Relaxed surfaces of AgCuHgSiSe4 (I-4)

Miller indices refer to the conventional cell with roughly a = 5.9 Å, c = 11.3 Å. A slab's termination, or an adsorbate's site, needn't be the most stable one. Unless it was free, the lattice is the bulk crystal's, which may come from another functional.

A (101) slab (6 Ag, 6 Cu, 6 Hg, 24 Se and 6 Si atoms), relaxed in r2SCAN with the first 22 atoms held:
48
Lattice="6.971 0 0 -2.0371 10.6412 0 0 0 29.9885" pbc="T T F"
Se 3.527 3.514 11.673
Se -0.977 8.835 11.673
Hg 1.019 2.76 12.396
Hg 3.486 8.081 12.396
Se -0.187 5.026 13.288
Se 2.28 10.347 13.288
Cu 4.504 4.376 13.695
Cu 0 9.697 13.695
Se 0.761 0.962 14.418
Se 3.228 6.283 14.418
Si 5.523 0.672 14.994
Si 1.019 5.992 14.994
Se 4.477 2.681 15.402
Se -0.027 8.002 15.402
Ag 2.037 2.288 16.293
Ag 4.504 7.608 16.293
Se 1.06 4.658 16.869
Se 3.527 9.978 16.869
Hg 5.523 3.904 17.592
Hg 1.019 9.224 17.592
Se 1.85 0.85 18.484
Se 4.317 6.17 18.484
Se 4.841 9.34 7.938
Se 2.165 4.213 8.053
Hg 2.943 1.886 8.352
Se 5.524 5.28 8.915
Cu 3.046 8.561 9.102
Se 1.177 10.194 9.148
Cu 0.142 3.578 9.152
Si -1.127 10.093 9.747
Si 3.507 4.93 9.841
Se -0.066 1.523 10.286
Se 2.274 6.815 10.367
Ag 4.383 1.088 11.014
Ag -0.33 6.345 10.978
Cu 6.532 0.208 18.906
Cu 2.048 5.436 18.959
Se 5.292 2.129 19.645
Se 0.721 7.401 19.582
Si 3.04 1.976 20.151
Si 5.495 6.975 20.282
Se 4.243 9 20.495
Se 2.157 3.919 20.784
Ag -0.416 3.977 21.013
Ag 1.691 9.133 21.175
Hg -0.985 10.264 21.679
Se 3.162 0.798 22.215
Se 5.465 5.969 22.206

A (110) slab (6 Ag, 6 Cu, 6 Hg, 24 Se and 6 Si atoms), relaxed in r2SCAN with the first 20 atoms held:
48
Lattice="8.2939 0 0 0 11.2068 0 0 0 26.8409" pbc="T T F"
Cu 0 0 11.347
Ag 4.147 0 11.347
Ag 0 5.603 11.347
Cu 4.147 5.603 11.347
Se 1.939 1.401 11.599
Se 6.086 7.005 11.599
Se 3.895 4.202 13.286
Se 8.042 9.805 13.286
Si 2.073 2.802 13.42
Hg 6.22 2.802 13.42
Hg 2.073 8.405 13.42
Si 6.22 8.405 13.42
Se 0.252 4.202 13.555
Se 4.399 9.805 13.555
Se 2.208 1.401 15.242
Se 6.355 7.005 15.242
Ag 0 0 15.494
Cu 4.147 0 15.494
Cu 0 5.603 15.494
Ag 4.147 5.603 15.494
Se 5.775 1.751 7.279
Se 2.056 7.224 7.281
Ag 7.461 0.079 7.889
Cu 0.635 5.733 8.14
Se 3.757 9.978 8.969
Si 6.165 2.81 9.172
Se 4.593 4.537 9.206
Si 2.128 8.344 9.179
Se 8.204 3.95 9.269
Se 0.225 9.719 9.484
Hg 5.951 8.909 9.731
Hg 2.518 3.232 9.819
Se 6.318 1.46 11.078
Se 2.218 7.048 11.104
Se 6.076 1.445 15.736
Se 1.976 7.064 15.763
Hg 5.775 8.835 17.021
Hg 2.343 3.306 17.11
Se 8.069 4.116 17.357
Se 0.09 9.554 17.572
Se 3.701 10.141 17.635
Si 6.166 2.74 17.662
Si 2.129 8.413 17.669
Se 4.537 4.375 17.872
Cu 7.659 0.13 18.701
Ag 0.833 5.683 18.952
Se 6.238 1.621 19.56
Se 2.519 7.354 19.562

A (101) slab (6 Ag, 6 Cu, 6 Hg, 24 Se and 6 Si atoms), relaxed in r2SCAN with the first 20 atoms held:
48
Lattice="6.971 0 0 2.0371 10.6412 0 0 0 29.0967" pbc="T T F"
Hg 5.523 2.561 11.504
Hg 3.056 7.881 11.504
Se 3.014 3.105 12.396
Se 7.518 8.425 12.396
Cu 2.037 0.945 12.803
Cu 6.541 6.265 12.803
Se 6.728 1.202 13.526
Se 4.261 6.523 13.526
Si 3.056 4.649 14.102
Si 7.56 9.97 14.102
Se 7.817 5.15 14.51
Se 5.35 10.47 14.51
Ag 6.541 3.033 15.401
Ag 4.074 8.353 15.401
Se 4.101 3.819 15.978
Se 8.605 9.139 15.978
Hg 3.056 1.417 16.701
Hg 7.56 6.737 16.701
Se 0.547 1.961 17.592
Se 5.051 7.281 17.592
Se 5.548 4.113 7.325
Se 3.082 9.434 7.325
Se 2.053 2.198 8.112
Se 6.559 7.518 8.113
Cu 4.38 2.408 8.308
Cu 1.915 7.728 8.308
Si 1.007 0.35 8.917
Si 5.514 5.67 8.917
Se 5.717 0.816 9.467
Se 3.252 6.136 9.468
Ag 1.977 3.892 10.03
Ag 6.478 9.213 10.032
Se 6.607 4.92 10.835
Se 4.138 10.241 10.835
Cu 8.586 10.421 18.047
Cu 4.18 5.063 18.07
Se 4.229 0.04 18.722
Se 1.829 5.381 18.667
Si 7.477 3.582 19.251
Si 5.144 8.73 19.38
Se 2.805 9.016 19.656
Se 5.421 4.202 19.911
Ag 3.814 2.2 20.063
Ag 7.933 6.931 20.549
Hg 1.064 0.567 20.735
Se 1.557 2.925 21.253
Se 5.891 8.148 21.371
Hg 3.114 6.189 22.253

A (103) slab (4 Ag, 4 Cu, 4 Hg, 16 Se and 4 Si atoms), relaxed in r2SCAN with the first 12 atoms held:
32
Lattice="5.8647 0 0 -2.9323 10.43 0 0 0 26.7555" pbc="T T F"
Se 1.739 6.435 11.329
Cu 2.932 8.494 11.679
Se 1.383 10.253 12.22
Hg 0 2.042 12.466
Se 4.125 4.101 12.815
Ag 0 6.021 13.254
Se -1.383 8.241 13.501
Si 0 9.999 14.042
Se 1.739 1.488 14.48
Cu 2.932 3.547 14.829
Se 1.383 5.306 15.37
Hg 2.932 7.526 15.617
Se 1.372 7.971 7.361
Se 4.748 1.194 7.76
Si 2.356 9.594 8.476
Se 4.148 4.776 8.958
Cu -0.305 2.897 9.151
Hg 0.013 6.705 9.182
Se -1.713 9.205 9.736
Ag 3.302 0.58 9.841
Se 1.661 2.671 10.39
Si 2.94 4.539 10.898
Se 1.264 9.652 15.935
Se 4.617 3.232 16.531
Ag 0.37 0.915 16.717
Si 0.019 5.064 17.235
Cu -0.43 9.449 17.537
Se -1.113 7.072 17.625
Hg 2.833 2.331 18.169
Ag 2.868 5.932 18.752
Se 1.472 0.408 19.019
Se 0.94 4.475 19.197

A (102) slab (6 Ag, 6 Cu, 6 Hg, 24 Se and 6 Si atoms), relaxed in r2SCAN with the first 16 atoms held:
48
Lattice="5.8647 0 0 0 16.2225 0 0 0 24.9061" pbc="T T F"
Se 1.549 3.976 11.251
Ag 2.932 1.751 11.44
Si 2.932 5.806 11.44
Cu 2.932 9.862 11.44
Hg 2.932 13.918 11.44
Se 1.193 16.005 11.382
Se 1.739 7.774 11.497
Se 1.383 11.693 11.629
Se 4.481 9.968 13.277
Se 4.125 5.773 13.408
Hg 0 3.686 13.466
Ag 0 7.742 13.466
Si 0 11.797 13.466
Se 4.672 13.765 13.522
Cu 0 15.853 13.466
Se 4.316 1.461 13.655
Se 1.137 3.932 7.003
Se 1.881 12.119 6.99
Se 1.367 8.479 7.26
Se 1.314 15.946 7.538
Ag 2.2 6.062 7.869
Hg 2.661 2.179 7.978
Si 2.428 10.272 8.075
Cu 2.633 14.084 8.054
Ag 0.421 11.941 9.135
Cu 0.266 3.899 9.186
Se 4.609 14.055 9.303
Hg 5.85 7.639 9.411
Se 4.207 10.105 9.406
Si 0.027 15.987 9.38
Se 4.756 1.779 9.51
Se 4.238 5.601 9.538
Se 1.674 15.872 15.229
Si 2.972 1.548 15.548
Se 1.772 3.536 15.537
Hg 2.98 10.062 15.513
Se 1.13 11.905 15.463
Cu 3.011 5.601 15.582
Se 1.49 7.542 15.655
Ag 3.264 13.675 15.827
Si 5.46 7.577 16.805
Ag 5.452 3.454 16.897
Cu 5.228 11.604 17.046
Hg 5.677 15.334 16.992
Se 4.043 1.409 17.507
Se 4.432 5.774 17.517
Se 4.521 9.437 17.642
Se 4.421 13.462 18.131
